Relaxed point defects in Zr5O2N (C2/c)

Each is one defect in a periodic cell, named by the atoms that it adds and removes. Nearby atoms may have rearranged, and its site needn't be the most stable one. Unless it was free, the lattice is the bulk crystal's, which may come from another functional.

One interstitial He atom (HeN6O12Zr30), relaxed in r2SCAN with the lattice free:
49
Lattice="2.4941 -2.824 7.8123 5.4821 8.4631 -0.013 -5.4926 8.47 0.0123" pbc="T T T"
He -1.769 13.135 0.34
Zr -1.287 3.832 0.399
Zr 4.235 6.823 0.394
Zr -1.291 9.504 0.395
Zr -3.756 7.58 1.143
Zr 1.749 10.377 1.107
Zr 1.597 4.767 1.21
O 0.443 14.107 1.41
O 0.488 2.816 1.455
O 0.475 8.49 1.453
Zr -0.804 6.607 1.918
Zr 4.69 9.446 1.936
Zr -0.723 12.177 2.026
O 3.397 5.598 2.31
O -2.087 8.466 2.401
O 3.41 11.323 2.376
Zr 2.179 1.927 2.719
Zr 2.163 7.585 2.73
Zr 2.141 13.207 2.727
Zr 5.169 6.645 3.418
Zr -0.307 9.465 3.413
Zr -0.313 3.822 3.456
N 3.973 2.834 3.879
N -1.565 5.657 3.865
N 3.961 8.497 3.881
Zr 2.714 4.666 4.313
Zr -2.795 7.506 4.311
Zr 2.696 10.331 4.291
Zr 0.252 0.946 5.026
Zr 0.237 6.537 5.021
Zr 0.231 12.228 5.095
O -1.01 8.474 5.339
O -1.023 2.837 5.377
O 4.489 5.679 5.354
Zr 3.228 1.908 5.837
Zr -2.294 4.729 5.832
Zr 3.194 7.536 5.811
O 1.923 0.049 6.306
O 1.922 5.652 6.286
Zr 0.738 9.287 6.405
O 1.894 11.306 6.374
Zr 0.661 3.765 6.631
Zr 6.155 6.617 6.589
Zr 3.722 10.322 7.344
Zr 3.68 4.691 7.354
Zr -1.782 7.521 7.357
N 2.447 -2.749 7.783
N 2.428 2.858 7.764
N 2.441 8.518 7.791

One interstitial C atom (CN8O16Zr40), relaxed in r2SCAN with the lattice free:
65
Lattice="3.012 5.6186 -7.807 6.0168 -0.0074 -15.6221 -7.9918 -0.0106 -7.7765" pbc="T T T"
Zr 0.784 3.777 -27.747
O 0.082 2.799 -25.838
Zr -1.197 4.672 -25.372
Zr 1.762 3.715 -24.57
Zr -0.695 1.808 -23.85
Zr 4.784 4.629 -23.85
N 3.536 2.803 -23.415
Zr -0.165 4.689 -22.268
O -1.384 2.784 -21.95
Zr -2.685 0.921 -21.473
Zr 2.803 3.735 -21.463
O 1.503 5.589 -20.988
Zr 0.273 1.879 -20.68
Zr 5.788 4.681 -20.702
Zr 3.284 0.978 -19.948
Zr -2.167 3.795 -19.928
N -3.441 0.003 -19.511
N 2.053 2.793 -19.514
Zr 0.799 4.623 -19.073
Zr -1.677 0.911 -18.351
Zr 3.835 3.721 -18.373
O 2.569 0.008 -18.029
O -2.925 2.802 -18.039
O 2.566 5.602 -18.034
Zr 1.288 1.861 -17.57
Zr -4.203 4.672 -17.552
O 0.005 0.005 -17.077
O 5.522 2.829 -17.114
O 0.009 5.606 -17.065
Zr 4.276 0.906 -16.802
Zr -1.245 3.723 -16.748
Zr 1.811 4.627 -16.05
Zr -3.723 1.825 -16.042
N -4.959 -0.011 -15.619
N 0.54 2.793 -15.582
N -4.955 5.599 -15.605
Zr -0.731 0.965 -15.183
Zr 4.804 3.776 -15.201
Zr -3.18 4.693 -14.457
Zr 2.333 1.912 -14.446
O 1.067 0.018 -14.115
O -4.437 2.787 -14.127
O 1.073 5.558 -14.112
Zr -5.703 0.929 -13.658
Zr -0.202 3.715 -13.617
O 4.144 2.792 -13.227
O -1.499 5.59 -13.177
Zr -2.77 1.869 -12.86
Zr 2.792 4.672 -12.914
C 1.554 2.787 -12.516
Zr 0.252 0.991 -12.123
N -6.458 -0.012 -11.701
N -1.086 2.785 -11.67
Zr 3.28 1.862 -11.341
Zr -2.244 4.636 -11.268
Zr 0.75 3.695 -10.558
Zr -4.681 0.907 -10.526
Zr -1.728 1.864 -9.737
O 2.486 2.812 -9.357
Zr 1.229 0.906 -8.952
Zr -3.713 0.969 -7.351
Zr 1.788 3.789 -7.402
Zr -0.694 1.897 -6.65
O 0.989 2.796 -5.409
Zr 0.286 1.824 -3.487

One interstitial B atom (BN8O16Zr40), relaxed in r2SCAN with the lattice free:
65
Lattice="3.0141 5.6232 -7.816 6.021 -0.0081 -15.6406 -7.9993 -0.0111 -7.7865" pbc="T T T"
Zr 0.763 3.776 -27.775
O 0.061 2.795 -25.866
Zr 1.737 3.714 -24.593
Zr -0.715 1.805 -23.872
Zr 4.761 4.635 -23.864
N 3.513 2.806 -23.438
Zr -0.181 4.692 -22.292
O -1.393 2.787 -21.971
Zr -2.7 0.921 -21.49
Zr 2.781 3.732 -21.481
O 1.478 5.592 -21.016
Zr 0.25 1.877 -20.696
Zr 5.766 4.684 -20.714
Zr 3.269 0.979 -19.966
Zr -2.188 3.795 -19.953
N -3.466 -0.007 -19.534
N 2.034 2.789 -19.528
Zr 0.783 4.624 -19.092
Zr -1.7 0.905 -18.368
Zr 3.817 3.719 -18.382
O -2.941 2.814 -18.054
O 2.544 0.018 -18.045
O 2.547 5.596 -18.029
Zr 1.262 1.86 -17.584
Zr -4.231 4.678 -17.561
Zr 6.779 4.683 -17.608
O -0.022 -0.005 -17.093
O 5.511 2.828 -17.132
O -0.018 5.611 -17.079
Zr 4.266 0.905 -16.82
Zr -1.272 3.726 -16.771
Zr 1.782 4.626 -16.059
Zr -3.742 1.822 -16.046
N -4.976 -0.014 -15.626
N 0.513 2.797 -15.606
N -4.975 5.601 -15.617
Zr -0.741 0.967 -15.197
Zr 4.801 3.774 -15.213
Zr 2.314 1.903 -14.474
Zr -3.208 4.696 -14.461
O 1.044 0.001 -14.123
O -4.463 2.787 -14.139
O 1.045 5.579 -14.131
Zr -5.721 0.931 -13.662
Zr -0.244 3.724 -13.651
O 4.139 2.792 -13.242
O -1.525 5.598 -13.175
Zr 2.795 4.713 -12.963
Zr -2.79 1.868 -12.865
B 1.536 2.825 -12.485
Zr 0.218 0.956 -12.123
N -6.476 -0.012 -11.702
N -1.115 2.78 -11.675
Zr 3.29 1.844 -11.313
Zr -2.262 4.632 -11.277
Zr -4.702 0.908 -10.533
Zr 0.707 3.692 -10.504
Zr -1.752 1.857 -9.744
O 2.473 2.811 -9.341
Zr 1.208 0.896 -8.938
Zr -3.737 0.976 -7.353
Zr 1.768 3.8 -7.391
Zr -0.715 1.911 -6.655
O 0.971 2.801 -5.406
Zr 0.266 1.823 -3.481

One interstitial F atom (FN8O16Zr40), relaxed in r2SCAN with the lattice free:
65
Lattice="2.9878 -5.6402 -7.8405 -5.9795 -0.0006 15.6798 -7.986 -0.0035 -7.8224" pbc="T T T"
Zr -4.731 -4.709 -10.577
O -0.491 -5.631 -10.248
O -5.968 -2.803 -10.248
O -3.056 -5.631 -9.31
Zr -6.759 -3.795 -8.245
N 2.963 -5.63 -7.833
N -2.523 -2.861 -7.816
Zr -3.765 -4.652 -7.389
Zr -6.23 -0.906 -6.662
Zr -0.726 -3.756 -6.65
O -1.994 -5.634 -6.344
O -7.48 -2.82 -6.332
Zr 2.234 -4.688 -5.871
Zr -3.287 -1.867 -5.851
O -4.548 -5.642 -5.377
Zr -5.805 -3.736 -5.089
Zr -2.751 -4.635 -4.353
Zr -8.248 -1.825 -4.318
N 1.486 -5.626 -3.907
N -4.036 -2.806 -3.913
Zr 0.258 -3.787 -3.484
Zr -5.26 -0.957 -3.48
Zr -2.233 -1.888 -2.758
Zr -7.723 -4.719 -2.729
O -8.969 -2.799 -2.406
Zr -4.819 -3.69 -2.033
O -0.538 -2.799 -1.481
O -6.023 -5.626 -1.426
Zr -1.728 -4.698 -1.159
Zr -7.298 -1.882 -1.142
F -3.756 -4.702 -0.438
Zr -9.758 -3.802 -0.401
Zr -4.269 -0.997 -0.414
N -0.011 -5.624 -0.003
N -5.529 -2.806 0.015
Zr -1.27 -1.821 0.45
Zr -6.767 -4.639 0.458
Zr -9.224 -0.911 1.186
Zr -3.758 -3.625 1.383
O -10.457 -2.826 1.513
Zr -0.77 -4.687 1.971
Zr -6.267 -1.858 1.972
O -7.549 -5.634 2.442
O -2.044 -2.801 2.494
Zr -8.787 -3.728 2.773
Zr -3.294 -0.872 2.784
Zr -5.778 -4.651 3.513
Zr -11.254 -1.819 3.515
N -1.517 -5.632 3.931
N -7.016 -2.807 3.928
Zr -2.752 -3.818 4.398
Zr -8.259 -0.985 4.383
Zr -5.217 -1.892 5.066
O -6.459 -0.007 5.284
Zr -7.755 -3.771 5.879
Zr -2.252 -0.93 5.889
O -3.547 -2.807 6.359
Zr -4.799 -4.705 6.694
Zr -10.283 -1.894 6.695
Zr -7.27 -1.152 7.437
Zr -4.235 -1.836 8.276
O -7.978 -0.02 9.332
O -5.032 -2.82 10.269
Zr -6.286 -0.914 10.598
Zr -5.254 -0.937 13.732

One interstitial Cl atom (ClN8O16Zr40), relaxed in r2SCAN with the lattice free:
65
Lattice="3.0191 -5.6347 -7.8439 -6.0427 -0.0082 15.6919 -8.0113 -0.0003 -7.8055" pbc="T T T"
Zr -5.705 -4.652 -13.675
N -6.393 -5.618 -11.714
Zr -4.671 -4.657 -10.546
O -5.881 -2.735 -10.269
O -0.448 -5.532 -10.233
O -3.005 -5.585 -9.285
Zr -6.606 -3.812 -8.144
N -8 -5.596 -7.805
Zr -3.689 -4.623 -7.344
Zr -0.678 -3.707 -6.647
Zr -6.2 -0.873 -6.63
O -1.922 -5.606 -6.259
O -7.474 -2.787 -6.304
Zr -3.245 -1.835 -5.856
Zr -8.743 -4.638 -5.811
O -4.485 -5.575 -5.328
Zr -5.788 -3.714 -5.009
Zr -2.718 -4.631 -4.265
Zr -8.204 -1.785 -4.277
N -9.482 -5.563 -3.884
N -4.037 -2.819 -3.911
Zr 0.396 -3.814 -3.575
Zr -5.25 -0.941 -3.457
O -0.995 -5.501 -3.013
Zr -2.357 -1.782 -2.798
Zr -7.712 -4.648 -2.692
O -3.543 -5.601 -2.391
O -8.972 -2.734 -2.371
Zr -4.751 -3.711 -1.895
Zr -10.242 -0.894 -1.93
Cl -0.578 -2.81 -1.506
O -6.041 -5.574 -1.422
Zr -7.278 -1.84 -1.081
Zr -1.901 -4.834 -1.019
Zr -9.759 -3.738 -0.379
Zr -4.255 -0.931 -0.373
N -11.006 -5.587 0.056
N -5.502 -2.768 0.055
Zr -6.764 -4.609 0.482
Zr -1.269 -1.707 0.594
Zr -3.744 -3.698 1.228
Zr -9.212 -0.889 1.215
O -4.983 -5.615 1.529
O -10.469 -2.774 1.539
Zr -6.247 -1.837 2.021
O -7.555 -5.607 2.479
O -2.036 -2.784 2.485
Zr -8.784 -3.686 2.805
Zr -3.257 -0.885 2.821
Zr -5.77 -4.604 3.52
Zr -11.241 -1.758 3.541
N -7.001 -2.773 3.984
Zr -2.749 -3.753 4.389
Zr -8.282 -0.957 4.412
Zr -5.248 -1.86 5.12
Zr -7.77 -3.722 5.945
Zr -13.185 -0.809 5.941
O -3.541 -2.728 6.377
Zr -4.784 -4.661 6.705
Zr -10.289 -1.86 6.723
Zr -7.294 -0.972 7.47
N -8.514 -2.795 7.905
Zr -4.261 -1.821 8.332
O -5.014 -2.771 10.298
Zr -6.293 -0.87 10.633
